Relaxed structures: SrCuTiH6

One point defect at a time was put into SrCuTiH6: Cu vacancy; Ti-on-Sr antisite. The perfect cell has 36 atoms. Its lattice was held, and the atoms relaxed.

A neutral Cu vacancy in SrCuTiH6 (F-43m), 36-atom cell, spin-polarized, relaxed in PBEsol (VASP):
{"group": "P-43m", "cell": {"a": 7.401}, "sites": [["Cu", "3d", 0, 0, 0.5], ["H", "6f", 0, 0, 0.2577], ["H", "6g", 0.2457, 0.5, 0.5], ["H", "12h", 0, 0.2427, 0.5], ["Sr", "4e", 0.2617, 0.2617, 0.2617], ["Ti", "1a", 0, 0, 0], ["Ti", "3c", 0, 0.5, 0.5]]}

A neutral Ti-on-Sr antisite in SrCuTiH6 (F-43m), 36-atom cell, spin-polarized, relaxed in PBEsol (VASP):
{"group": "P-43m", "cell": {"a": 7.401}, "sites": [["Cu", "4e", 0.2502, 0.2502, 0.7498], ["H", "12i", 0.0125, 0.2499, 0.2499], ["H", "12i", 0.2395, 0.2395, 0.5196], ["Sr", "3d", 0, 0, 0.5], ["Ti", "1b", 0.5, 0.5, 0.5], ["Ti", "4e", 0.2751, 0.2751, 0.2751]]}
